Relaxed structures from a DFT study of a neutral C atom on Si's site in H-covered Si(111)

They can include metastable forms and reference structures, such as a clean host or a free molecule. Learned potentials proposed many of the starting structures, and made any amorphous part.

A slab (CH18Si107), relaxed in r2SCAN+rVV10 with the first 27 atoms held:
126
Lattice="11.5311 0 0 -5.7655 9.9862 0 0 0 32.5" pbc="T T F"
H 0 2.219 6
H 3.844 2.219 6
H 7.687 2.219 6
H -1.922 5.548 6
H 1.922 5.548 6
H 5.766 5.548 6
H -3.844 8.877 6
H 0 8.877 6
H 3.844 8.877 6
Si 0 2.219 7.49
Si 3.844 2.219 7.49
Si 7.687 2.219 7.49
Si -1.922 5.548 7.49
Si 1.922 5.548 7.49
Si 5.766 5.548 7.49
Si -3.844 8.877 7.49
Si 0 8.877 7.49
Si 3.844 8.877 7.49
Si 1.922 1.11 8.275
Si 5.766 1.11 8.275
Si 9.609 1.11 8.275
Si 0 4.438 8.275
Si 3.844 4.438 8.275
Si 7.687 4.438 8.275
Si -1.922 7.767 8.275
Si 1.922 7.767 8.275
Si 5.766 7.767 8.275
Si 1.922 1.109 10.623
Si 5.765 1.109 10.626
Si 9.61 1.109 10.626
Si 0 4.438 10.624
Si 3.845 4.438 10.624
Si 7.688 4.439 10.626
Si -1.922 7.767 10.623
Si 1.922 7.767 10.624
Si 5.766 7.767 10.623
Si 7.688 -0.001 11.412
Si -1.921 3.328 11.412
Si 1.923 3.327 11.407
Si 5.766 3.328 11.412
Si -3.843 6.66 11.41
Si 0 6.657 11.408
Si 3.845 6.657 11.407
Si -5.762 9.984 11.41
Si -1.923 9.984 11.41
Si -1.92 3.328 13.767
Si 1.923 3.326 13.76
Si 5.767 3.328 13.767
Si -3.842 6.662 13.764
Si 0 6.657 13.76
Si 3.847 6.657 13.76
Si -5.759 9.983 13.764
Si -1.925 9.983 13.764
Si 1.923 9.985 13.767
Si 0.004 2.214 14.546
Si 3.844 2.214 14.546
Si 1.924 5.547 14.538
Si -1.922 5.55 14.547
Si 5.77 5.55 14.547
Si -0.002 8.875 14.547
Si 3.85 8.875 14.547
Si 7.689 2.218 14.552
Si -3.842 8.875 14.571
Si 0.006 2.212 16.899
Si 3.843 2.212 16.899
Si 7.69 2.218 16.906
Si 1.924 5.546 16.888
Si -1.923 5.552 16.899
Si 5.772 5.552 16.899
Si -3.841 8.875 16.936
Si -0.004 8.876 16.899
Si 3.853 8.875 16.899
Si 1.925 1.115 17.715
Si 5.767 1.107 17.687
Si 9.614 1.107 17.687
Si 0 4.435 17.662
Si 3.85 4.435 17.662
Si 7.69 4.439 17.687
Si -1.913 7.762 17.715
Si 1.925 7.769 17.662
Si 5.763 7.762 17.715
Si 5.767 1.107 20.04
Si 9.615 1.106 20.039
Si 0.001 4.435 20.005
Si 3.849 4.435 20.005
Si 7.691 4.438 20.04
Si 1.926 7.768 20.005
Si 1.926 1.117 20.08
Si -1.909 7.76 20.08
Si 5.761 7.76 20.08
Si 3.852 0 20.85
Si -1.915 3.328 20.816
Si 5.766 3.328 20.817
Si 1.926 3.361 20.82
Si 0.035 6.637 20.82
Si 3.817 6.638 20.82
Si -3.839 6.651 20.85
Si 1.926 9.981 20.816
Si 0 0 20.85
Si 3.856 0.001 23.203
Si 7.692 0 23.168
Si 11.529 0.001 23.204
Si -1.919 3.325 23.168
Si 5.772 3.325 23.169
Si 1.926 3.609 23.161
Si 0.251 6.513 23.16
Si 3.603 6.513 23.161
Si 7.692 6.647 23.203
C 1.928 5.544 23.653
Si 7.692 2.216 23.934
Si 0.048 2.3 23.917
Si 3.805 2.298 23.917
Si -1.822 5.54 23.917
Si 5.678 5.542 23.917
Si 0.056 8.794 23.917
Si 3.798 8.795 23.917
Si -3.838 8.873 23.947
H 1.928 5.544 24.755
H 7.693 2.216 25.43
H 0.035 2.309 25.415
H 3.818 2.308 25.415
H -1.82 5.524 25.414
H 5.676 5.526 25.415
H 0.071 8.801 25.414
H 3.783 8.801 25.415
H -3.838 8.873 25.443

A slab (CH18Si107), relaxed in r2SCAN+rVV10 with the first 27 atoms held:
126
Lattice="11.5311 0 0 -5.7655 9.9862 0 0 0 32.5" pbc="T T F"
H 0 2.219 6
H 3.844 2.219 6
H 7.687 2.219 6
H -1.922 5.548 6
H 1.922 5.548 6
H 5.766 5.548 6
H -3.844 8.877 6
H 0 8.877 6
H 3.844 8.877 6
Si 0 2.219 7.49
Si 3.844 2.219 7.49
Si 7.687 2.219 7.49
Si -1.922 5.548 7.49
Si 1.922 5.548 7.49
Si 5.766 5.548 7.49
Si -3.844 8.877 7.49
Si 0 8.877 7.49
Si 3.844 8.877 7.49
Si 1.922 1.11 8.275
Si 5.766 1.11 8.275
Si 9.609 1.11 8.275
Si 0 4.438 8.275
Si 3.844 4.438 8.275
Si 7.687 4.438 8.275
Si -1.922 7.767 8.275
Si 1.922 7.767 8.275
Si 5.766 7.767 8.275
Si 1.922 1.109 10.623
Si 5.766 1.11 10.624
Si 9.61 1.11 10.624
Si 0 4.438 10.623
Si 3.844 4.438 10.623
Si 7.688 4.44 10.626
Si -1.923 7.766 10.626
Si 1.922 7.766 10.624
Si 5.768 7.766 10.626
Si 0.001 -0.001 11.409
Si 3.844 -0.001 11.409
Si 7.688 -0.001 11.407
Si -1.921 3.329 11.409
Si 1.923 3.328 11.407
Si 5.767 3.329 11.409
Si -3.843 6.657 11.422
Si 0.001 6.657 11.409
Si 3.845 6.657 11.409
Si 0.002 0 13.762
Si 3.844 0 13.762
Si 7.689 -0.001 13.759
Si -1.92 3.328 13.762
Si 1.923 3.328 13.76
Si 5.766 3.328 13.762
Si -3.842 6.657 13.781
Si 0.002 6.656 13.762
Si 3.845 6.656 13.762
Si 0.003 2.218 14.545
Si 3.845 2.219 14.545
Si 7.689 2.218 14.543
Si 1.924 5.546 14.545
Si 0.002 8.876 14.543
Si 3.846 8.876 14.543
Si -1.913 5.543 14.557
Si 5.761 5.543 14.557
Si -3.842 8.883 14.557
Si 0.004 2.218 16.898
Si 3.845 2.218 16.898
Si 7.69 2.217 16.895
Si -1.907 5.54 16.914
Si 1.925 5.545 16.898
Si 5.757 5.54 16.914
Si -3.841 8.888 16.914
Si 0.003 8.875 16.895
Si 3.846 8.875 16.895
Si 1.925 1.128 17.705
Si 5.768 1.108 17.679
Si 9.613 1.108 17.679
Si 0.022 4.426 17.706
Si 3.829 4.426 17.705
Si 7.691 4.436 17.678
Si -1.918 7.765 17.678
Si 1.925 7.765 17.679
Si 5.768 7.765 17.678
Si 5.766 1.109 20.03
Si 9.616 1.109 20.03
Si 7.691 4.438 20.025
Si -1.92 7.764 20.025
Si 1.925 7.761 20.03
Si 5.771 7.764 20.025
Si 1.925 1.141 20.068
Si 0.033 4.419 20.068
Si 3.819 4.42 20.067
Si -1.918 3.333 20.806
Si 5.77 3.333 20.806
Si -3.839 6.655 20.808
Si -0.002 6.652 20.806
Si 3.854 6.652 20.806
Si -5.755 9.98 20.806
Si -1.924 9.98 20.806
Si 1.926 9.984 20.81
Si 1.926 3.326 20.999
C 1.925 3.327 22.94
Si 0.046 0.058 23.151
Si 3.807 0.059 23.151
Si -1.845 3.33 23.151
Si 5.697 3.331 23.151
Si 0.037 6.591 23.151
Si 3.817 6.588 23.151
Si -3.838 6.655 23.157
Si 1.926 9.983 23.161
Si 0.327 2.401 23.687
Si 3.526 2.402 23.685
Si 1.927 5.173 23.688
Si 7.692 2.215 23.915
Si -1.915 5.544 23.907
Si 5.771 5.544 23.909
Si -3.838 8.874 23.909
Si 0.005 8.874 23.916
Si 3.848 8.874 23.915
H 0.496 2.5 25.168
H 3.357 2.502 25.166
H 1.928 4.978 25.169
H 7.693 2.214 25.411
H -1.906 5.54 25.403
H 5.762 5.54 25.405
H -3.839 8.884 25.405
H 0.006 8.875 25.412
H 3.848 8.873 25.41

A slab (CH18Si107), relaxed in r2SCAN+rVV10 with the first 27 atoms held:
126
Lattice="11.5311 0 0 -5.7655 9.9862 0 0 0 32.5" pbc="T T F"
H 0 2.219 6
H 3.844 2.219 6
H 7.687 2.219 6
H -1.922 5.548 6
H 1.922 5.548 6
H 5.766 5.548 6
H -3.844 8.877 6
H 0 8.877 6
H 3.844 8.877 6
Si 0 2.219 7.49
Si 3.844 2.219 7.49
Si 7.687 2.219 7.49
Si -1.922 5.548 7.49
Si 1.922 5.548 7.49
Si 5.766 5.548 7.49
Si -3.844 8.877 7.49
Si 0 8.877 7.49
Si 3.844 8.877 7.49
Si 1.922 1.11 8.275
Si 5.766 1.11 8.275
Si 9.609 1.11 8.275
Si 0 4.438 8.275
Si 3.844 4.438 8.275
Si 7.687 4.438 8.275
Si -1.922 7.767 8.275
Si 1.922 7.767 8.275
Si 5.766 7.767 8.275
Si 1.922 1.108 10.622
Si 5.765 1.11 10.624
Si 9.61 1.11 10.624
Si 0 4.439 10.622
Si 3.845 4.438 10.622
Si 7.688 4.443 10.627
Si -1.926 7.764 10.627
Si 1.922 7.766 10.624
Si 5.771 7.764 10.627
Si 7.688 -0.001 11.406
Si -1.922 3.33 11.407
Si 1.923 3.328 11.402
Si 5.768 3.33 11.407
Si -3.843 6.657 11.439
Si -0.002 6.657 11.407
Si 3.847 6.657 11.407
Si -5.763 9.984 11.407
Si -1.922 9.984 11.407
Si 7.689 -0.001 13.757
Si -1.921 3.33 13.759
Si 1.923 3.328 13.751
Si 5.768 3.33 13.759
Si -3.842 6.656 13.809
Si -0.001 6.656 13.759
Si 3.848 6.656 13.759
Si -5.763 9.983 13.759
Si -1.922 9.983 13.759
Si 0.001 2.217 14.531
Si 3.846 2.217 14.531
Si 7.689 2.218 14.541
Si 1.924 5.547 14.531
Si 0.002 8.876 14.541
Si 3.845 8.876 14.541
Si -1.906 5.539 14.574
Si 5.754 5.539 14.574
Si -3.842 8.891 14.574
Si 0.004 2.218 16.878
Si 3.844 2.219 16.879
Si 7.69 2.216 16.892
Si -1.897 5.533 16.938
Si 1.925 5.545 16.878
Si 5.746 5.534 16.938
Si -3.841 8.9 16.938
Si 0.004 8.876 16.892
Si 3.845 8.876 16.892
Si 5.765 1.109 17.674
Si 9.615 1.109 17.673
Si 1.925 1.155 17.716
Si 0.046 4.412 17.716
Si 3.805 4.413 17.716
Si 7.691 4.434 17.677
Si -1.917 7.766 17.677
Si 1.925 7.762 17.673
Si 5.767 7.766 17.677
Si 5.77 1.107 20.026
Si 9.612 1.106 20.025
Si 7.691 4.435 20.018
Si -1.917 7.765 20.018
Si 1.926 7.766 20.025
Si 5.769 7.765 20.018
Si 1.925 1.396 20.077
Si 0.255 4.291 20.077
Si 3.597 4.292 20.077
C 1.927 3.326 20.674
Si 0.038 0.055 20.792
Si 3.814 0.054 20.792
Si -1.85 3.326 20.791
Si 5.704 3.328 20.792
Si 0.038 6.596 20.791
Si 3.815 6.597 20.792
Si -3.839 6.655 20.799
Si 1.926 9.984 20.808
Si 1.926 3.326 22.618
Si 0.005 0 23.139
Si 3.848 0 23.137
Si -1.914 3.324 23.137
Si 5.767 3.325 23.138
Si 0.008 6.653 23.137
Si 3.846 6.653 23.139
Si -3.838 6.654 23.153
Si 1.927 9.983 23.158
Si 0.101 2.271 23.706
Si 3.753 2.271 23.705
Si 1.928 5.435 23.706
Si 7.692 2.216 23.909
Si -1.911 5.541 23.902
Si 5.766 5.542 23.903
Si -3.838 8.879 23.903
Si 0.005 8.873 23.909
Si 3.849 8.873 23.91
H 0.404 2.447 25.159
H 3.45 2.446 25.159
H 1.927 5.084 25.159
H 7.693 2.23 25.405
H -1.905 5.538 25.398
H 5.761 5.538 25.399
H -3.838 8.885 25.399
H -0.006 8.866 25.405
H 3.86 8.867 25.406

A slab (CH18Si107), relaxed in r2SCAN+rVV10 with the first 27 atoms held:
126
Lattice="11.5311 0 0 -5.7655 9.9862 0 0 0 32.5" pbc="T T F"
H 0 2.219 6
H 3.844 2.219 6
H 7.687 2.219 6
H -1.922 5.548 6
H 1.922 5.548 6
H 5.766 5.548 6
H -3.844 8.877 6
H 0 8.877 6
H 3.844 8.877 6
Si 0 2.219 7.49
Si 3.844 2.219 7.49
Si 7.687 2.219 7.49
Si -1.922 5.548 7.49
Si 1.922 5.548 7.49
Si 5.766 5.548 7.49
Si -3.844 8.877 7.49
Si 0 8.877 7.49
Si 3.844 8.877 7.49
Si 1.922 1.11 8.275
Si 5.766 1.11 8.275
Si 9.609 1.11 8.275
Si 0 4.438 8.275
Si 3.844 4.438 8.275
Si 7.687 4.438 8.275
Si -1.922 7.767 8.275
Si 1.922 7.767 8.275
Si 5.766 7.767 8.275
Si 1.921 1.11 10.623
Si 5.766 1.109 10.62
Si 9.611 1.11 10.623
Si 0 4.438 10.621
Si 3.843 4.439 10.623
Si 7.689 4.439 10.623
Si -1.921 7.765 10.623
Si 1.922 7.765 10.623
Si 5.766 7.767 10.64
Si 0.001 0.009 11.421
Si 3.845 -0.001 11.402
Si 7.688 -0.001 11.402
Si -1.919 3.329 11.407
Si 1.921 3.329 11.407
Si 5.766 3.328 11.402
Si -3.834 6.652 11.421
Si 0.001 6.655 11.407
Si 3.836 6.652 11.421
Si 0.002 0.02 13.78
Si 3.846 -0.001 13.751
Si 7.688 -0.001 13.751
Si -1.917 3.33 13.76
Si 1.92 3.33 13.76
Si 5.767 3.327 13.751
Si -3.824 6.646 13.78
Si 3.827 6.646 13.78
Si 0.002 6.653 13.76
Si 3.845 2.218 14.533
Si 7.69 2.218 14.533
Si 5.768 5.547 14.53
Si -3.842 8.875 14.53
Si 0.002 8.875 14.533
Si 3.846 8.875 14.53
Si 0.002 2.251 14.584
Si -1.891 5.53 14.584
Si 1.895 5.53 14.584
Si 3.842 2.22 16.881
Si 7.693 2.22 16.881
Si 5.768 5.549 16.873
Si -3.843 8.874 16.873
Si 0.003 8.871 16.881
Si 3.849 8.874 16.872
Si 0.002 2.269 16.957
Si -1.874 5.52 16.957
Si 1.88 5.521 16.957
Si 1.918 1.102 17.651
Si 5.769 1.108 17.654
Si 9.618 1.102 17.651
Si 3.848 4.445 17.651
Si 7.689 4.444 17.651
Si -1.926 7.763 17.651
Si 1.933 7.763 17.651
Si 5.769 7.765 17.653
Si 0.003 4.437 17.973
Si 5.769 1.107 20.001
Si 1.887 1.162 19.989
Si 9.652 1.162 19.989
C 0.003 4.437 19.966
Si 3.78 4.442 19.989
Si 7.757 4.441 19.989
Si -1.89 7.705 19.988
Si 1.898 7.704 19.989
Si 5.77 7.765 20
Si -1.653 3.478 20.636
Si 1.661 3.479 20.636
Si 0.004 6.35 20.636
Si 5.77 3.331 20.765
Si -3.839 6.655 20.775
Si 3.848 6.655 20.776
Si -5.761 9.983 20.776
Si -1.922 9.981 20.764
Si 1.931 9.981 20.765
Si -1.856 3.36 22.996
Si 1.865 3.362 22.996
Si 0.005 6.585 22.996
Si 0.005 0.002 23.128
Si 5.77 3.334 23.104
Si -3.834 6.652 23.127
Si 3.844 6.652 23.128
Si -1.924 9.98 23.104
Si 1.934 9.979 23.104
Si 3.803 2.243 23.77
Si 7.737 2.242 23.77
Si 0.005 8.822 23.77
Si 0.005 2.233 23.86
Si -1.901 5.536 23.86
Si 1.912 5.537 23.86
Si 5.771 5.545 23.885
Si -3.838 8.873 23.885
Si 3.849 8.873 23.886
H 3.678 2.314 25.26
H 7.862 2.314 25.26
H 0.005 8.677 25.26
H 0.006 2.276 25.355
H -1.863 5.514 25.354
H 1.875 5.515 25.355
H 5.772 5.53 25.381
H -3.825 8.88 25.381
H 3.837 8.88 25.381

A slab (CH18Si107), relaxed in r2SCAN+rVV10 with the first 27 atoms held:
126
Lattice="11.5311 0 0 -5.7655 9.9862 0 0 0 32.5" pbc="T T F"
H 0 2.219 6
H 3.844 2.219 6
H 7.687 2.219 6
H -1.922 5.548 6
H 1.922 5.548 6
H 5.766 5.548 6
H -3.844 8.877 6
H 0 8.877 6
H 3.844 8.877 6
Si 0 2.219 7.49
Si 3.844 2.219 7.49
Si 7.687 2.219 7.49
Si -1.922 5.548 7.49
Si 1.922 5.548 7.49
Si 5.766 5.548 7.49
Si -3.844 8.877 7.49
Si 0 8.877 7.49
Si 3.844 8.877 7.49
Si 1.922 1.11 8.275
Si 5.766 1.11 8.275
Si 9.609 1.11 8.275
Si 0 4.438 8.275
Si 3.844 4.438 8.275
Si 7.687 4.438 8.275
Si -1.922 7.767 8.275
Si 1.922 7.767 8.275
Si 5.766 7.767 8.275
Si 5.762 1.112 10.613
Si 9.613 1.111 10.613
Si 7.688 4.44 10.61
Si -1.923 7.766 10.61
Si 1.922 7.763 10.613
Si 5.768 7.766 10.61
Si 1.922 1.155 10.654
Si 0.04 4.415 10.654
Si 3.804 4.415 10.654
Si 7.688 0 11.381
Si -1.917 3.337 11.376
Si 5.762 3.337 11.376
Si -0.004 6.649 11.376
Si 3.85 6.649 11.376
Si -3.843 6.657 11.381
Si -5.755 9.985 11.376
Si -1.931 9.985 11.376
Si 1.923 3.328 11.676
Si 7.689 -0.001 13.724
Si 0.04 0.058 13.713
Si 3.807 0.058 13.713
Si -1.851 3.331 13.713
C 1.923 3.328 13.686
Si 5.696 3.331 13.713
Si 0.034 6.595 13.713
Si 3.814 6.593 13.713
Si -3.842 6.656 13.723
Si 0.267 2.37 14.368
Si 3.58 2.371 14.368
Si 1.924 5.241 14.368
Si 7.689 2.224 14.481
Si -1.918 5.546 14.488
Si 5.767 5.546 14.489
Si -3.841 8.876 14.489
Si -0.003 8.873 14.481
Si 3.851 8.872 14.48
Si 0.06 2.25 16.743
Si 3.788 2.251 16.743
Si 1.925 5.481 16.744
Si 7.69 2.223 16.818
Si -1.914 5.543 16.835
Si 5.764 5.543 16.836
Si -3.841 8.88 16.836
Si -0.002 8.872 16.818
Si 3.852 8.872 16.818
Si 5.734 1.128 17.533
Si 9.646 1.127 17.533
Si 1.925 7.726 17.533
Si 1.925 1.116 17.612
Si 0.012 4.431 17.611
Si 3.839 4.432 17.612
Si 7.691 4.438 17.612
Si -1.92 7.764 17.612
Si 5.771 7.764 17.612
Si 5.746 1.121 19.898
Si 9.636 1.12 19.898
Si 1.926 7.739 19.898
Si 1.926 1.112 19.96
Si 0.008 4.434 19.959
Si 3.844 4.434 19.96
Si 7.692 4.436 19.96
Si -1.918 7.764 19.96
Si 5.77 7.764 19.96
Si 1.926 9.984 20.635
Si 0.003 0.001 20.732
Si 3.85 0.001 20.732
Si -1.915 3.323 20.732
Si 5.768 3.323 20.732
Si -3.839 6.655 20.745
Si 0.009 6.654 20.732
Si 3.844 6.655 20.732
Si 1.926 3.326 20.754
Si 1.926 9.984 22.996
Si 0.002 0 23.083
Si 3.851 0 23.083
Si -1.915 3.322 23.083
Si 1.927 3.326 23.105
Si 5.769 3.322 23.083
Si -3.839 6.655 23.095
Si 0.009 6.655 23.083
Si 3.844 6.655 23.083
Si 7.693 2.198 23.816
Si -1.913 5.543 23.845
Si 5.767 5.543 23.845
Si -3.839 8.877 23.845
Si 0.021 8.882 23.816
Si 3.833 8.883 23.816
Si 0.003 2.214 23.856
Si 3.852 2.214 23.856
Si 1.927 5.548 23.856
H 7.693 2.141 25.311
H -1.904 5.537 25.341
H 5.758 5.538 25.341
H -3.838 8.888 25.341
H 0.07 8.911 25.311
H 3.784 8.911 25.31
H -0.007 2.209 25.352
H 3.862 2.208 25.352
H 1.927 5.559 25.352
